Relaxed structures: I41/amd Sn(100) on Fm-3m ScAs(100)

5 cells of Sn(100) on 6 of ScAs(100), with [01-2] along [01-3]; the film is strained by +0.8% and −4.2% in the plane and +1.8% along its normal. The learned potential PET-MAD placed the film on the substrate, for up to three pairs of terminations. DFT then relaxed up to 6 Å on each side of the interface, with the rest of the substrate held and the rest of the film rigid, and the same atoms of each slab alone.

The interface (As30Sc30Sn40), relaxed in r2SCAN+rVV10:
100
Lattice="3.868 7.7361 0 -7.7361 7.7361 0 0 0 35.84" pbc="T T F"
As -1.932 1.936 6.502
As -5.8 5.804 6.502
As -1.932 5.804 6.502
As 1.936 5.804 6.502
As -5.8 9.672 6.502
As -1.932 9.672 6.502
Sc -0.002 0.005 6.682
Sc -3.87 3.873 6.682
Sc -0.002 3.873 6.682
Sc -3.87 7.741 6.682
Sc -0.002 7.741 6.682
Sc -3.87 11.609 6.682
As -0.001 0.001 9.322
Sc -1.934 1.936 9.3
As -3.869 3.869 9.322
As -0.001 3.869 9.322
Sc -5.802 5.804 9.3
Sc -1.934 5.804 9.3
Sc 1.934 5.804 9.3
As -3.869 7.737 9.322
As -0.001 7.737 9.322
Sc -5.802 9.672 9.3
Sc -1.934 9.672 9.3
As -3.869 11.605 9.322
Sc 0 0 12.039
As -1.934 1.934 12.039
Sc -3.868 3.868 12.039
Sc 0 3.868 12.039
As -5.802 5.802 12.039
As -1.934 5.802 12.039
As 1.934 5.802 12.039
Sc -3.868 7.736 12.039
Sc 0 7.736 12.039
As -5.802 9.67 12.039
As -1.934 9.67 12.039
Sc -3.868 11.604 12.039
Sc 1.938 5.799 14.749
Sc -1.929 9.667 14.749
As 0.003 3.866 14.758
Sc -1.929 5.801 14.762
As -3.864 7.734 14.758
As 0.003 7.732 14.775
Sc -5.797 9.668 14.761
Sc 1.931 9.661 14.76
As -3.865 11.6 14.776
As 0.001 11.597 14.763
Sc -1.936 13.53 14.76
As -3.867 15.465 14.762
Sc -3.849 3.878 17.424
Sc -0.009 3.853 17.414
Sc -7.716 7.748 17.424
Sc -3.877 7.718 17.414
Sc -3.872 11.591 17.449
As -1.93 5.8 17.532
Sc -0.004 7.723 17.45
As -5.797 9.668 17.533
As 1.932 9.658 17.548
As -1.937 13.526 17.549
As 1.94 5.798 17.569
As -1.93 9.665 17.57
Sn 2.083 5.841 20.42
Sn -1.785 9.761 20.422
Sn -1.027 6.629 20.538
Sn 1.362 8.998 20.5
Sn -4.899 10.452 20.538
Sn -2.505 12.907 20.503
Sn -0.227 3.564 20.562
Sn -3.308 4.323 20.561
Sn -4.083 7.396 20.564
Sn -7.184 8.227 20.563
Sn -0.221 3.539 23.515
Sn -3.318 4.325 23.525
Sn -4.082 7.436 23.515
Sn -7.192 8.165 23.524
Sn 2.101 5.874 23.628
Sn -0.98 6.642 23.559
Sn 1.318 8.964 23.584
Sn -1.761 9.73 23.628
Sn -4.846 10.53 23.559
Sn -2.551 12.813 23.587
Sn -0.199 3.379 26.617
Sn -3.338 4.486 26.616
Sn 2.077 6.033 26.616
Sn -0.973 6.474 26.617
Sn -4.112 7.58 26.616
Sn -7.162 8.021 26.617
Sn 1.303 9.127 26.616
Sn -1.746 9.568 26.617
Sn -4.886 10.675 26.616
Sn -2.52 12.662 26.617
Sn -0.236 3.683 29.588
Sn -3.296 4.191 29.588
Sn 2.119 5.738 29.588
Sn -1.01 6.777 29.588
Sn -4.07 7.286 29.588
Sn -7.199 8.324 29.588
Sn 1.345 8.833 29.588
Sn -1.783 9.872 29.588
Sn -4.843 10.38 29.588
Sn -2.557 12.966 29.588

The strained slab of I41/amd Sn(100) alone (Sn40), relaxed in r2SCAN+rVV10:
40
Lattice="3.868 7.7361 0 -7.7361 7.7361 0 0 0 22.4" pbc="T T F"
Sn -0.204 3.604 6.706
Sn -3.296 4.211 6.707
Sn 2.12 5.759 6.707
Sn -0.978 6.699 6.706
Sn -4.069 7.306 6.707
Sn -7.166 8.246 6.706
Sn 1.346 8.853 6.707
Sn -1.751 9.793 6.706
Sn -4.843 10.4 6.707
Sn -2.525 12.887 6.706
Sn -0.208 3.502 9.682
Sn -3.291 4.317 9.683
Sn 2.124 5.864 9.683
Sn -0.982 6.597 9.682
Sn -4.064 7.411 9.683
Sn -7.17 8.144 9.682
Sn 1.351 8.959 9.683
Sn -1.755 9.691 9.682
Sn -4.838 10.506 9.683
Sn -2.529 12.786 9.682
Sn -0.18 3.36 12.687
Sn -3.319 4.467 12.686
Sn 2.096 6.014 12.686
Sn -0.953 6.455 12.687
Sn -4.093 7.561 12.686
Sn -7.142 8.002 12.687
Sn 1.323 9.109 12.686
Sn -1.727 9.549 12.687
Sn -4.866 10.656 12.686
Sn -2.501 12.644 12.687
Sn -0.217 3.664 15.659
Sn -3.277 4.172 15.658
Sn 2.138 5.719 15.658
Sn -0.99 6.758 15.659
Sn -4.05 7.267 15.658
Sn -7.179 8.305 15.659
Sn 1.365 8.814 15.658
Sn -1.764 9.853 15.659
Sn -4.824 10.361 15.658
Sn -2.538 12.947 15.659
